Relaxed structures from a DFT study of these cases:
- Al vacancy in AuAl2 (Fm-3m)
- Au on Al's site in AuAl2 (Fm-3m)
- interstitial Al in AuAl2 (Fm-3m)
- interstitial Au in AuAl2 (Fm-3m)
- Au vacancy in AuAl2 (Fm-3m)
- Al on Au's site in AuAl2 (Fm-3m)

They can include metastable forms and reference structures, such as a clean host or a free molecule. Learned potentials proposed many of the starting structures, and made any amorphous part.

A periodic cell (Al129Au64), relaxed in r2SCAN:
193
Lattice="0 12.0247 12.0247 12.0247 0 12.0247 12.0247 12.0247 0" pbc="T T T"
Au 3.006 3.006 0.033
Au 9.019 9.019 0.002
Al 1.424 1.424 1.424
Al 4.589 4.589 1.424
Al 7.522 7.522 1.506
Al 10.515 10.515 1.506
Au 3.006 0.033 3.006
Au 0.033 3.006 3.006
Al 3.006 3.006 3.006
Au 5.979 3.006 3.006
Au 3.006 5.979 3.006
Au 9.016 6.009 3.006
Au 6.009 9.016 3.006
Au 12.029 9.021 3.006
Au 9.021 12.029 3.006
Al 7.523 4.51 4.51
Al 4.51 7.523 4.51
Al 7.522 7.522 4.506
Al 10.523 7.514 4.506
Al 7.514 10.523 4.506
Al 10.515 10.515 4.506
Al 13.527 10.514 4.51
Al 10.514 13.527 4.51
Al 4.589 1.424 4.589
Al 1.424 4.589 4.589
Al 4.589 4.589 4.589
Al 13.448 13.448 4.589
Au 3.006 3.006 5.979
Au 9.016 3.006 6.009
Au 6.042 6.042 6.042
Au 12.025 6.012 6.012
Au 3.006 9.016 6.009
Au 9.019 9.019 6.01
Au 15.031 9.021 6.009
Au 6.012 12.025 6.012
Au 11.995 11.995 6.042
Au 9.021 15.031 6.009
Al 7.522 1.506 7.522
Al 4.51 4.51 7.523
Al 7.522 4.506 7.522
Al 10.523 4.506 7.514
Al 1.506 7.522 7.522
Al 4.506 7.522 7.522
Al 7.53 7.53 7.53
Al 10.524 7.513 7.513
Al 13.531 7.514 7.514
Al 4.506 10.523 7.514
Al 7.513 10.524 7.513
Al 10.507 10.507 7.53
Al 13.531 10.515 7.522
Al 16.531 10.515 7.522
Al 7.514 13.531 7.514
Al 10.515 13.531 7.522
Al 13.527 13.527 7.523
Al 16.535 13.527 7.523
Al 10.515 16.531 7.522
Al 13.527 16.535 7.523
Au 9.019 0.002 9.019
Au 6.009 3.006 9.016
Au 12.029 3.006 9.021
Au 3.006 6.009 9.016
Au 9.019 6.01 9.019
Au 15.031 6.009 9.021
Au 0.002 9.019 9.019
Au 6.01 9.019 9.019
Au 12.027 9.019 9.019
Au 18.035 9.019 9.019
Au 3.006 12.029 9.021
Au 9.019 12.027 9.019
Au 15.031 12.029 9.016
Au 6.009 15.031 9.021
Au 12.029 15.031 9.016
Au 9.019 18.035 9.019
Al 10.515 1.506 10.515
Al 7.514 4.506 10.523
Al 10.515 4.506 10.515
Al 13.527 4.51 10.514
Al 4.506 7.514 10.523
Al 7.513 7.513 10.524
Al 10.507 7.53 10.507
Al 13.531 7.522 10.515
Al 16.531 7.522 10.515
Al 1.506 10.515 10.515
Al 4.506 10.515 10.515
Al 7.53 10.507 10.507
Al 10.524 10.524 10.524
Al 13.531 10.523 10.523
Al 16.531 10.523 10.523
Al 19.538 10.524 10.524
Al 4.51 13.527 10.514
Al 7.522 13.531 10.515
Al 10.523 13.531 10.523
Al 13.528 13.528 10.525
Al 16.534 13.528 10.525
Al 19.539 13.531 10.523
Al 7.522 16.531 10.515
Al 10.523 16.531 10.523
Al 13.528 16.534 10.525
Al 16.534 16.534 10.525
Al 10.524 19.538 10.524
Al 13.531 19.539 10.523
Au 9.021 3.006 12.029
Au 6.012 6.012 12.025
Au 11.995 6.042 11.995
Au 3.006 9.021 12.029
Au 9.019 9.019 12.027
Au 15.031 9.016 12.029
Au 6.042 11.995 11.995
Au 12.025 12.025 12.025
Au 18.037 12.025 12.025
Au 9.016 15.031 12.029
Au 15.031 15.031 12.026
Au 12.025 18.037 12.025
Al 13.448 4.589 13.448
Al 4.589 13.448 13.448
Al 10.514 4.51 13.527
Al 7.514 7.514 13.531
Al 10.515 7.522 13.531
Al 13.527 7.523 13.527
Al 16.535 7.523 13.527
Al 4.51 10.514 13.527
Al 7.522 10.515 13.531
Al 10.523 10.523 13.531
Al 13.528 10.525 13.528
Al 16.534 10.525 13.528
Al 19.539 10.523 13.531
Al 7.523 13.527 13.527
Al 10.525 13.528 13.528
Al 13.527 13.527 13.527
Al 16.535 13.527 13.527
Al 19.536 13.528 13.528
Al 22.539 13.527 13.527
Al 7.523 16.535 13.527
Al 10.525 16.534 13.528
Al 13.527 16.535 13.527
Al 16.535 16.535 13.527
Al 19.536 16.534 13.528
Al 10.523 19.539 13.531
Al 13.528 19.536 13.528
Al 16.534 19.536 13.528
Al 13.527 22.539 13.527
Au 9.021 6.009 15.031
Au 6.009 9.021 15.031
Au 12.029 9.016 15.031
Au 9.016 12.029 15.031
Au 15.031 12.026 15.031
Au 12.026 15.031 15.031
Au 18.036 15.031 15.031
Au 15.031 18.036 15.031
Al 10.515 7.522 16.531
Al 13.527 7.523 16.535
Al 7.522 10.515 16.531
Al 10.523 10.523 16.531
Al 13.528 10.525 16.534
Al 16.534 10.525 16.534
Al 7.523 13.527 16.535
Al 10.525 13.528 16.534
Al 13.527 13.527 16.535
Al 16.535 13.527 16.535
Al 19.536 13.528 16.534
Al 10.525 16.534 16.534
Al 13.527 16.535 16.535
Al 16.535 16.535 16.535
Al 19.536 16.534 16.534
Al 22.539 16.535 16.535
Al 13.528 19.536 16.534
Al 16.534 19.536 16.534
Al 19.539 19.539 16.531
Al 16.535 22.539 16.535
Au 9.019 9.019 18.035
Au 12.025 12.025 18.037
Au 15.031 15.031 18.036
Au 18.037 18.037 18.037
Au 24.02 18.066 18.066
Au 18.066 24.02 18.066
Al 10.524 10.524 19.538
Al 13.531 10.523 19.539
Al 10.523 13.531 19.539
Al 13.528 13.528 19.536
Al 16.534 13.528 19.536
Al 13.528 16.534 19.536
Al 16.534 16.534 19.536
Al 19.539 16.531 19.539
Al 16.531 19.539 19.539
Al 19.538 19.538 19.538
Al 22.532 19.555 19.555
Al 19.555 22.532 19.555
Al 13.527 13.527 22.539
Al 16.535 16.535 22.539
Al 19.555 19.555 22.532
Al 22.532 22.532 22.532
Au 18.066 18.066 24.02
Au 24.02 24.02 24.02

A periodic cell (Al128Au65), relaxed in r2SCAN:
193
Lattice="0 12.0247 12.0247 12.0247 0 12.0247 12.0247 12.0247 0" pbc="T T T"
Au 9.019 9.019 0.003
Al 1.433 1.433 1.433
Al 4.58 4.58 1.433
Al 7.523 7.523 1.508
Al 10.514 10.514 1.508
Au 3.006 3.006 3.006
Al 7.526 4.525 4.525
Al 4.525 7.526 4.525
Al 7.523 7.523 4.504
Al 10.524 7.513 4.508
Al 7.513 10.524 4.508
Al 10.514 10.514 4.504
Al 13.512 10.511 4.525
Al 10.511 13.512 4.525
Al 4.58 1.433 4.58
Al 1.433 4.58 4.58
Al 4.58 4.58 4.58
Al 13.457 13.457 4.58
Au 6.043 6.043 6.043
Au 12.025 6.012 6.012
Au 9.019 9.019 6.009
Au 6.012 12.025 6.012
Au 11.994 11.994 6.043
Au 15.031 15.031 6.056
Al 7.523 1.508 7.523
Al 4.525 4.525 7.526
Al 7.523 4.504 7.523
Al 10.524 4.508 7.513
Al 1.508 7.523 7.523
Al 4.504 7.523 7.523
Al 7.533 7.533 7.533
Al 10.525 7.512 7.512
Al 13.529 7.513 7.513
Al 4.508 10.524 7.513
Al 7.512 10.525 7.512
Al 10.504 10.504 7.533
Al 13.533 10.514 7.523
Al 16.529 10.514 7.523
Al 7.513 13.529 7.513
Al 10.514 13.533 7.523
Al 13.512 13.512 7.526
Al 16.549 13.512 7.526
Al 10.514 16.529 7.523
Al 13.512 16.549 7.526
Au 9.019 0.003 9.019
Au 9.019 6.009 9.019
Au 0.003 9.019 9.019
Au 6.009 9.019 9.019
Au 12.028 9.019 9.019
Au 18.034 9.019 9.019
Au 9.019 12.028 9.019
Au 15.031 12.028 9.019
Au 12.028 15.031 9.019
Au 18.034 15.031 9.019
Au 9.019 18.034 9.019
Au 15.031 18.034 9.019
Al 10.514 1.508 10.514
Al 7.513 4.508 10.524
Al 10.514 4.504 10.514
Al 13.512 4.525 10.511
Al 4.508 7.513 10.524
Al 7.512 7.512 10.525
Al 10.504 7.533 10.504
Al 13.533 7.523 10.514
Al 16.529 7.523 10.514
Al 1.508 10.514 10.514
Al 4.504 10.514 10.514
Al 7.533 10.504 10.504
Al 10.525 10.525 10.525
Al 13.529 10.524 10.524
Al 16.532 10.524 10.524
Al 19.537 10.525 10.525
Al 4.525 13.512 10.511
Al 7.523 13.533 10.514
Al 10.524 13.529 10.524
Al 13.528 13.528 10.527
Al 16.534 13.528 10.527
Al 19.537 13.529 10.524
Al 7.523 16.529 10.514
Al 10.524 16.532 10.524
Al 13.528 16.534 10.527
Al 16.534 16.534 10.527
Al 10.525 19.537 10.525
Al 13.529 19.537 10.524
Au 6.012 6.012 12.025
Au 11.994 6.043 11.994
Au 9.019 9.019 12.028
Au 15.031 9.019 12.028
Au 6.043 11.994 11.994
Au 12.025 12.025 12.025
Au 18.037 12.025 12.025
Au 9.019 15.031 12.028
Au 15.031 15.031 12.025
Au 21.043 15.031 12.028
Au 12.025 18.037 12.025
Au 15.031 21.043 12.028
Al 10.511 4.525 13.512
Al 13.457 4.58 13.457
Al 7.513 7.513 13.529
Al 10.514 7.523 13.533
Al 13.512 7.526 13.512
Al 16.549 7.526 13.512
Al 4.525 10.511 13.512
Al 7.523 10.514 13.533
Al 10.524 10.524 13.529
Al 13.528 10.527 13.528
Al 16.534 10.527 13.528
Al 19.537 10.524 13.529
Al 4.58 13.457 13.457
Al 7.526 13.512 13.512
Al 10.527 13.528 13.528
Al 13.527 13.527 13.527
Al 16.535 13.527 13.527
Al 19.535 13.528 13.528
Al 22.536 13.512 13.512
Al 7.526 16.549 13.512
Al 10.527 16.534 13.528
Al 13.527 16.535 13.527
Al 16.535 16.535 13.527
Al 19.535 16.534 13.528
Al 10.524 19.537 13.529
Al 13.528 19.535 13.528
Al 16.534 19.535 13.528
Al 13.512 22.536 13.512
Au 15.031 6.056 15.031
Au 12.028 9.019 15.031
Au 18.034 9.019 15.031
Au 9.019 12.028 15.031
Au 15.031 12.025 15.031
Au 21.043 12.028 15.031
Au 6.056 15.031 15.031
Au 12.025 15.031 15.031
Au 18.037 15.031 15.031
Au 24.006 15.031 15.031
Au 9.019 18.034 15.031
Au 15.031 18.037 15.031
Au 21.043 18.034 15.031
Au 12.028 21.043 15.031
Au 18.034 21.043 15.031
Au 15.031 24.006 15.031
Al 10.514 7.523 16.529
Al 13.512 7.526 16.549
Al 7.523 10.514 16.529
Al 10.524 10.524 16.532
Al 13.528 10.527 16.534
Al 16.534 10.527 16.534
Al 7.526 13.512 16.549
Al 10.527 13.528 16.534
Al 13.527 13.527 16.535
Al 16.535 13.527 16.535
Al 19.535 13.528 16.534
Al 10.527 16.534 16.534
Al 13.527 16.535 16.535
Al 16.535 16.535 16.535
Al 19.535 16.534 16.534
Al 22.536 16.549 16.549
Al 13.528 19.535 16.534
Al 16.534 19.535 16.534
Al 19.537 19.537 16.532
Al 16.549 22.536 16.549
Au 9.019 9.019 18.034
Au 15.031 9.019 18.034
Au 12.025 12.025 18.037
Au 9.019 15.031 18.034
Au 15.031 15.031 18.037
Au 21.043 15.031 18.034
Au 18.037 18.037 18.037
Au 15.031 21.043 18.034
Au 24.019 18.068 18.068
Au 18.068 24.019 18.068
Al 10.525 10.525 19.537
Al 13.529 10.524 19.537
Al 10.524 13.529 19.537
Al 13.528 13.528 19.535
Al 16.534 13.528 19.535
Al 13.528 16.534 19.535
Al 16.534 16.534 19.535
Al 19.537 16.532 19.537
Al 16.532 19.537 19.537
Al 19.537 19.537 19.537
Al 22.529 19.557 19.557
Al 19.557 22.529 19.557
Au 15.031 12.028 21.043
Au 12.028 15.031 21.043
Au 18.034 15.031 21.043
Au 15.031 18.034 21.043
Al 13.512 13.512 22.536
Al 16.549 16.549 22.536
Al 19.557 19.557 22.529
Al 22.529 22.529 22.529
Au 15.031 15.031 24.006
Au 18.068 18.068 24.019
Au 24.019 24.019 24.019

A periodic cell (Al127Au64), relaxed in r2SCAN:
191
Lattice="0 12.0247 12.0247 12.0247 0 12.0247 12.0247 12.0247 0" pbc="T T T"
Au 6.005 6.005 0.003
Au 9.026 9.026 0.003
Al 4.496 4.496 1.516
Al 7.515 7.515 1.502
Al 10.535 10.535 1.516
Au 6.019 3.009 3.009
Au 3.009 6.019 3.009
Au 9.018 6.013 3.005
Au 6.013 9.018 3.005
Au 12.022 9.012 3.009
Au 9.012 12.022 3.009
Al 4.496 1.516 4.496
Al 1.516 4.496 4.496
Al 4.514 4.514 4.514
Al 7.518 4.514 4.514
Al 4.514 7.518 4.514
Al 7.515 7.515 4.508
Al 10.517 7.513 4.514
Al 7.513 10.517 4.514
Al 10.517 10.517 4.514
Al 13.515 10.535 4.496
Al 10.535 13.515 4.496
Al 13.528 13.528 4.483
Au 6.005 0.003 6.005
Au 3.009 3.009 6.019
Au 9.018 3.005 6.013
Au 0.003 6.005 6.005
Au 6.014 6.014 6.014
Au 12.026 6.013 6.013
Au 3.005 9.018 6.013
Au 9.017 9.017 6.014
Au 15.028 9.026 6.005
Au 6.013 12.026 6.013
Au 12.022 12.022 6.019
Au 9.026 15.028 6.005
Al 7.515 1.502 7.515
Al 4.514 4.514 7.518
Al 7.515 4.508 7.515
Al 10.517 4.514 7.513
Al 1.502 7.515 7.515
Al 4.508 7.515 7.515
Al 7.515 7.515 7.515
Al 10.523 7.515 7.515
Al 13.528 7.515 7.515
Al 4.514 10.517 7.513
Al 7.515 10.523 7.515
Al 10.517 10.517 7.518
Al 13.529 10.522 7.517
Al 16.533 10.522 7.519
Al 7.515 13.528 7.515
Al 10.522 13.529 7.517
Al 13.528 13.528 7.504
Al 16.534 13.527 7.517
Al 10.522 16.533 7.519
Al 13.527 16.534 7.517
Au 9.026 0.003 9.026
Au 6.013 3.005 9.018
Au 12.022 3.009 9.012
Au 3.005 6.013 9.018
Au 9.017 6.014 9.017
Au 15.028 6.005 9.026
Au 0.003 9.026 9.026
Au 6.014 9.017 9.017
Au 12.026 9.018 9.018
Au 18.037 9.019 9.019
Au 3.009 12.022 9.012
Au 9.018 12.026 9.018
Au 15.03 12.025 9.019
Au 6.005 15.028 9.026
Au 12.025 15.03 9.019
Au 9.019 18.037 9.019
Al 10.535 1.516 10.535
Al 7.513 4.514 10.517
Al 10.517 4.514 10.517
Al 13.515 4.496 10.535
Al 4.514 7.513 10.517
Al 7.515 7.515 10.523
Al 10.517 7.518 10.517
Al 13.529 7.517 10.522
Al 16.533 7.519 10.522
Al 1.516 10.535 10.535
Al 4.514 10.517 10.517
Al 7.518 10.517 10.517
Al 10.522 10.522 10.522
Al 13.527 10.521 10.521
Al 16.533 10.522 10.522
Al 19.536 10.522 10.522
Al 4.496 13.515 10.535
Al 7.517 13.529 10.522
Al 10.521 13.527 10.521
Al 13.528 13.528 10.522
Al 16.535 13.529 10.521
Al 19.539 13.527 10.522
Al 7.519 16.533 10.522
Al 10.522 16.533 10.522
Al 13.529 16.535 10.521
Al 16.533 16.533 10.522
Al 10.522 19.536 10.522
Al 13.527 19.539 10.522
Au 9.012 3.009 12.022
Au 6.013 6.013 12.026
Au 12.022 6.019 12.022
Au 3.009 9.012 12.022
Au 9.018 9.018 12.026
Au 15.03 9.019 12.025
Au 6.019 12.022 12.022
Au 12.024 12.024 12.024
Au 18.037 12.025 12.025
Au 9.019 15.03 12.025
Au 15.032 15.032 12.024
Au 12.025 18.037 12.025
Al 10.535 4.496 13.515
Al 13.528 4.483 13.528
Al 7.515 7.515 13.528
Al 10.522 7.517 13.529
Al 13.528 7.504 13.528
Al 16.534 7.517 13.527
Al 4.496 10.535 13.515
Al 7.517 10.522 13.529
Al 10.521 10.521 13.527
Al 13.528 10.522 13.528
Al 16.535 10.521 13.529
Al 19.539 10.522 13.527
Al 4.483 13.528 13.528
Al 7.504 13.528 13.528
Al 10.522 13.528 13.528
Al 13.528 13.528 13.528
Al 16.534 13.528 13.528
Al 19.551 13.528 13.528
Al 22.572 13.528 13.528
Al 7.517 16.534 13.527
Al 10.521 16.535 13.529
Al 13.528 16.534 13.528
Al 16.535 16.535 13.527
Al 19.539 16.534 13.529
Al 10.522 19.539 13.527
Al 16.534 19.539 13.529
Al 13.528 19.551 13.528
Al 13.528 22.572 13.528
Au 9.026 6.005 15.028
Au 6.005 9.026 15.028
Au 12.025 9.019 15.03
Au 9.019 12.025 15.03
Au 15.032 12.024 15.032
Au 12.024 15.032 15.032
Au 18.037 15.03 15.03
Au 24.045 15.036 15.036
Au 15.03 18.037 15.03
Au 15.036 24.045 15.036
Al 10.522 7.519 16.533
Al 13.527 7.517 16.534
Al 7.519 10.522 16.533
Al 10.522 10.522 16.533
Al 13.529 10.521 16.535
Al 16.533 10.522 16.533
Al 7.517 13.527 16.534
Al 10.521 13.529 16.535
Al 13.528 13.528 16.534
Al 16.535 13.527 16.535
Al 19.539 13.529 16.534
Al 10.522 16.533 16.533
Al 13.527 16.535 16.535
Al 16.533 16.533 16.533
Al 19.536 16.533 16.533
Al 22.537 16.543 16.543
Al 13.529 19.539 16.534
Al 16.533 19.536 16.533
Al 19.54 19.54 16.53
Al 16.543 22.537 16.543
Au 9.019 9.019 18.037
Au 12.025 12.025 18.037
Au 15.03 15.03 18.037
Au 18.037 18.037 18.037
Al 10.522 10.522 19.536
Al 13.527 10.522 19.539
Al 10.522 13.527 19.539
Al 16.534 13.529 19.539
Al 13.529 16.534 19.539
Al 16.533 16.533 19.536
Al 19.54 16.53 19.54
Al 16.53 19.54 19.54
Al 19.54 19.54 19.54
Al 22.551 19.54 19.54
Al 19.54 22.551 19.54
Al 13.528 13.528 19.551
Al 16.543 16.543 22.537
Al 22.537 22.537 22.537
Al 13.528 13.528 22.572
Al 19.54 19.54 22.551
Au 15.036 15.036 24.045
Au 24.045 24.045 24.045

A periodic cell (Al128Au63), relaxed in r2SCAN:
191
Lattice="0 12.0247 12.0247 12.0247 0 12.0247 12.0247 12.0247 0" pbc="T T T"
Au 2.98 2.98 0
Au 6.012 6.012 0
Au 9.045 9.045 0
Al 1.436 1.436 1.436
Al 10.589 10.589 1.436
Al 4.5 4.5 1.497
Al 7.525 7.525 1.497
Au 2.98 0 2.98
Au 0 2.98 2.98
Au 6.011 3.006 3.006
Au 3.006 6.011 3.006
Au 9.018 6.014 3.006
Au 6.014 9.018 3.006
Au 12.025 9.045 2.98
Au 9.045 12.025 2.98
Al 4.5 1.497 4.5
Al 1.497 4.5 4.5
Al 4.509 4.509 4.509
Al 7.517 4.508 4.508
Al 4.508 7.517 4.508
Al 7.516 7.516 4.509
Al 10.528 7.525 4.5
Al 7.525 10.528 4.5
Al 10.52 10.52 4.51
Al 13.53 10.52 4.51
Al 10.52 13.53 4.51
Al 13.53 13.53 4.51
Au 6.012 0 6.012
Au 3.006 3.006 6.011
Au 9.018 3.006 6.014
Au 0 6.012 6.012
Au 6.012 6.012 6.012
Au 12.025 6.012 6.012
Au 3.006 9.018 6.014
Au 9.018 9.018 6.011
Au 15.031 9.018 6.011
Au 6.012 12.025 6.012
Au 12.025 12.025 6.01
Au 9.018 15.031 6.011
Al 7.525 1.497 7.525
Al 4.508 4.508 7.517
Al 7.516 4.509 7.516
Al 10.528 4.5 7.525
Al 1.497 7.525 7.525
Al 4.509 7.516 7.516
Al 7.517 7.517 7.517
Al 10.522 7.516 7.516
Al 13.528 7.516 7.516
Al 4.5 10.528 7.525
Al 7.516 10.522 7.516
Al 10.52 10.52 7.514
Al 13.529 10.52 7.514
Al 16.534 10.522 7.516
Al 7.516 13.528 7.516
Al 10.52 13.529 7.514
Al 13.529 13.529 7.514
Al 16.534 13.528 7.516
Al 10.522 16.534 7.516
Al 13.528 16.534 7.516
Au 9.045 0 9.045
Au 6.014 3.006 9.018
Au 12.025 2.98 9.045
Au 3.006 6.014 9.018
Au 9.018 6.011 9.018
Au 15.031 6.011 9.018
Au 0 9.045 9.045
Au 6.011 9.018 9.018
Au 12.025 9.018 9.018
Au 18.039 9.018 9.018
Au 2.98 12.025 9.045
Au 9.018 12.025 9.018
Au 15.031 12.025 9.018
Au 6.011 15.031 9.018
Au 12.025 15.031 9.018
Au 9.018 18.039 9.018
Al 7.525 4.5 10.528
Al 10.52 4.51 10.52
Al 13.53 4.51 10.52
Al 4.5 7.525 10.528
Al 7.516 7.516 10.522
Al 10.52 7.514 10.52
Al 13.529 7.514 10.52
Al 16.534 7.516 10.522
Al 4.51 10.52 10.52
Al 7.514 10.52 10.52
Al 10.521 10.521 10.521
Al 13.529 10.521 10.521
Al 16.535 10.52 10.52
Al 19.539 10.52 10.52
Al 4.51 13.53 10.52
Al 7.514 13.529 10.52
Al 10.521 13.529 10.521
Al 13.529 13.529 10.521
Al 16.535 13.529 10.52
Al 19.539 13.53 10.52
Al 7.516 16.534 10.522
Al 10.52 16.535 10.52
Al 13.529 16.535 10.52
Al 16.534 16.534 10.522
Al 10.52 19.539 10.52
Al 13.53 19.539 10.52
Al 10.589 1.436 10.589
Al 1.436 10.589 10.589
Au 9.045 2.98 12.025
Au 6.012 6.012 12.025
Au 12.025 6.01 12.025
Au 2.98 9.045 12.025
Au 9.018 9.018 12.025
Au 15.031 9.018 12.025
Au 6.01 12.025 12.025
Au 12.025 12.025 12.025
Au 18.04 12.025 12.025
Au 9.018 15.031 12.025
Au 15.031 15.031 12.025
Au 12.025 18.04 12.025
Al 10.52 4.51 13.53
Al 13.53 4.51 13.53
Al 7.516 7.516 13.528
Al 10.52 7.514 13.529
Al 13.529 7.514 13.529
Al 16.534 7.516 13.528
Al 4.51 10.52 13.53
Al 7.514 10.52 13.529
Al 10.521 10.521 13.529
Al 13.529 10.521 13.529
Al 16.535 10.52 13.529
Al 19.539 10.52 13.53
Al 4.51 13.53 13.53
Al 7.514 13.529 13.529
Al 10.521 13.529 13.529
Al 13.529 13.529 13.529
Al 16.535 13.529 13.529
Al 19.539 13.53 13.53
Al 22.613 13.461 13.461
Al 7.516 16.534 13.528
Al 10.52 16.535 13.529
Al 13.529 16.535 13.529
Al 16.534 16.534 13.528
Al 19.549 16.525 13.521
Al 10.52 19.539 13.53
Al 13.53 19.539 13.53
Al 16.525 19.549 13.521
Al 13.461 22.613 13.461
Au 9.018 6.011 15.031
Au 6.011 9.018 15.031
Au 12.025 9.018 15.031
Au 9.018 12.025 15.031
Au 15.031 12.025 15.031
Au 12.025 15.031 15.031
Au 18.039 15.031 15.031
Au 15.031 18.039 15.031
Al 10.522 7.516 16.534
Al 13.528 7.516 16.534
Al 7.516 10.522 16.534
Al 10.52 10.52 16.535
Al 13.529 10.52 16.535
Al 16.534 10.522 16.534
Al 7.516 13.528 16.534
Al 10.52 13.529 16.535
Al 13.529 13.529 16.535
Al 16.534 13.528 16.534
Al 19.549 13.521 16.525
Al 10.522 16.534 16.534
Al 13.528 16.534 16.534
Al 16.532 16.532 16.532
Al 19.541 16.533 16.533
Al 22.553 16.525 16.525
Al 13.521 19.549 16.525
Al 16.533 19.541 16.533
Al 19.542 19.542 16.532
Al 16.525 22.553 16.525
Au 9.018 9.018 18.039
Au 12.025 12.025 18.04
Au 15.031 15.031 18.039
Au 18.037 18.037 18.037
Al 10.52 10.52 19.539
Al 13.53 10.52 19.539
Al 10.52 13.53 19.539
Al 13.53 13.53 19.539
Al 16.525 13.521 19.549
Al 13.521 16.525 19.549
Al 16.533 16.533 19.541
Al 19.542 16.532 19.542
Al 16.532 19.542 19.542
Al 19.541 19.541 19.541
Al 22.553 19.549 19.549
Al 19.549 22.553 19.549
Al 13.461 13.461 22.613
Al 16.525 16.525 22.553
Al 19.549 19.549 22.553
Al 22.613 22.613 22.613
